Relaxed structures from a DFT study of one impact of a neutral 35 eV Ar atom on amorphous SiO2 with 1.4 free OH per nm²; incident along the normal, aimed at a point 0.1 Å from the highest Si atom, on a line that passes 1.28 Å from O at the top and 1.96 Å from H 0.1 Å above the top

They can include metastable forms, forms that only their symmetry keeps from distorting, and reference structures, such as a clean host or a free molecule. Many lattices were held, and may come from another functional. Learned potentials proposed many of the starting structures, and made any amorphous part.

A slab after an impact (16 H, 116 O and 58 Si atoms), relaxed in r2SCAN with the first 38 atoms held:
190
Lattice="11.8639 12.0409 0 -12.2324 12.0409 0 0 0 24" pbc="T T F"
H -5.553 8.504 2
H 6.495 8.504 2
H 1.397 2.37 2.221
H -0.609 11.547 2.235
H 1.212 14.411 2.221
H -6.341 16.294 2.189
H 5.707 16.294 2.189
H -0.793 23.588 2.235
O 0.269 11.59 2.618
O 0.085 23.631 2.618
O 0.771 2.226 2.933
O 0.587 14.267 2.933
O -4.071 15.686 3.092
O 7.977 15.686 3.092
H -1.415 4.226 3.212
H -1.599 16.267 3.212
Si -5.477 8.685 3.449
Si 6.571 8.685 3.449
Si -5.627 15.999 3.436
Si 6.421 15.999 3.436
O -4.856 10.182 3.744
O 7.192 10.182 3.744
Si -11.461 12.805 3.654
Si 0.587 12.805 3.654
H 2.94 4.14 3.884
H 2.756 16.181 3.884
Si -2.604 3.98 4.027
Si -2.789 16.021 4.027
O -4.499 7.546 4.092
O -6.972 8.57 4.086
O 5.076 8.57 4.086
O -6.291 14.709 4.147
O 5.757 14.709 4.147
O -4.683 19.587 4.092
O -9.996 12.446 4.21
O 2.052 12.446 4.21
O -5.744 17.223 4.481
O 6.304 17.223 4.481
O 8.956 12.032 4.705
O -0.621 12.781 4.677
O -0.363 0.823 4.759
O -2.974 5.374 4.818
O -3.174 12.145 4.807
O -2.339 2.603 4.851
O -2.521 14.678 4.869
O -3.194 17.394 4.862
Si -4.384 6.185 5.002
O 3.838 10.822 4.999
Si -4.592 18.239 5.02
O -8.176 10.811 5.066
Si 7.912 10.834 5.09
Si -4.184 10.879 5.063
Si 2.906 4.341 5.345
Si -7.799 9.266 5.306
Si 4.201 9.283 5.275
Si -2.028 13.208 5.278
Si 10.011 13.153 5.255
Si 2.719 16.408 5.347
O 2.887 18.004 5.373
O 2.79 5.942 5.475
Si -9.011 12.142 5.457
Si 3.06 12.163 5.453
O 2.789 8.508 5.568
Si -6.982 14.625 5.62
Si 5.098 14.625 5.633
O 2.677 20.526 5.622
O -7.877 13.286 5.712
O 4.223 13.264 5.727
O -3.306 9.772 5.903
O -7.897 15.91 5.948
O 8.78 9.766 6.016
O -5.413 11.438 6
O 6.695 11.444 6.02
O 4.059 15.792 6.005
O 1.764 3.565 6.227
O 1.478 15.802 6.292
Si 2.584 7.175 6.474
Si 2.542 19.14 6.464
O -4.571 6.433 6.587
O -6.786 9.094 6.576
O 5.101 9.202 6.631
O -4.883 18.59 6.573
O -5.806 14.76 6.726
O 6.321 14.896 6.661
O -9.943 12.004 6.782
O 2.151 12.046 6.808
O 10.268 13.106 6.848
O -1.539 13.366 6.826
O 1.146 18.645 7.076
O 1.146 6.978 7.227
O -2.925 3.314 7.424
O -3.204 15.328 7.429
Si -3.139 9.632 7.523
O 3.735 7.227 7.63
Si -5.162 11.69 7.588
Si 6.9 11.748 7.613
O -4.131 12.949 7.571
O 7.816 13.07 7.634
Si 8.952 9.626 7.656
Si -4.587 14.507 7.711
Si 7.498 14.655 7.717
O 3.679 19.195 7.657
O -0.318 3.193 7.843
Si 1.298 3.369 7.786
Si -1.68 2.326 7.862
Si -1.917 14.457 7.928
Si 1.174 15.644 7.891
O -3.163 8.099 8.019
Si -7.09 8.316 7.971
Si 4.776 8.417 8.017
O -1.801 10.388 8.029
Si -4.358 6.985 8.093
Si -4.727 19.097 8.107
O -3.468 20.128 8.146
O -4.457 10.347 8.154
O 7.685 10.47 8.213
O -0.641 15.568 8.225
Si -10.279 12.395 8.324
Si 1.694 12.52 8.297
O -1.913 22.229 8.327
O 1.946 2 8.418
O 1.672 14.173 8.389
O 0.992 20.519 8.476
O 1.721 4.756 8.586
O -5.752 7.655 8.583
O 6.14 7.787 8.597
O 0.163 12.075 8.619
O -6.333 12.175 8.617
O 5.681 12.157 8.627
Si 1.098 6.283 8.719
Si 0.835 18.769 8.718
O -11.701 11.769 8.836
O 1.426 16.923 8.812
O -0.733 18.214 8.943
O -7.618 9.456 8.967
O 4.128 9.482 9.039
O -3.962 5.874 9.203
Si -0.813 10.92 9.208
O -9.084 11.769 9.234
O -4.962 14.79 9.234
O 7.085 15.053 9.212
O -4.477 17.899 9.165
O -2.221 13.701 9.299
O 9.821 13.729 9.301
O -0.359 6.109 9.424
O 2.686 11.783 9.363
Si -0.985 22.855 9.528
O 1.836 7.442 9.635
O 0.141 9.69 9.64
Si -0.899 16.744 9.572
Si -8.342 10.506 9.944
O -2.451 16.499 9.966
Si 3.496 10.552 10.08
Si 1.104 20.817 10.071
O -4.368 11.864 10.247
O 7.629 11.906 10.335
Si -6.001 12.201 10.252
Si 5.996 12.268 10.265
O -1.759 11.539 10.435
Si -2.937 12.686 10.365
Si 9.073 12.746 10.388
O 1.188 19.193 10.366
O -0.247 21.705 10.426
Si 1.119 8.671 10.462
Si -3.785 17.283 10.495
O 10.249 11.624 10.582
O -9.487 9.619 10.691
Si -3.839 5.756 10.837
O -7.104 11.154 10.843
O 4.797 11.275 10.847
Si -4.816 14.639 10.845
Si 7.262 14.802 10.809
O -0.061 16.195 10.841
Si -0.676 6.379 11.023
O 2.376 9.661 10.955
O 5.968 13.747 11.015
O -6.088 13.616 11.103
O -2.284 6.153 11.208
O -4.724 16.192 11.303
H -2.952 19.188 11.346
O 0.017 7.85 11.402
O -3.464 13.86 11.407
O 8.557 13.953 11.39
O 7.5 16.322 11.365
H -4.706 7.71 11.544
O -4.841 6.756 11.621
H -0.624 15.938 11.587
O -3.425 18.388 11.617
O 0.082 5.317 11.993
H -0.367 4.478 12.167
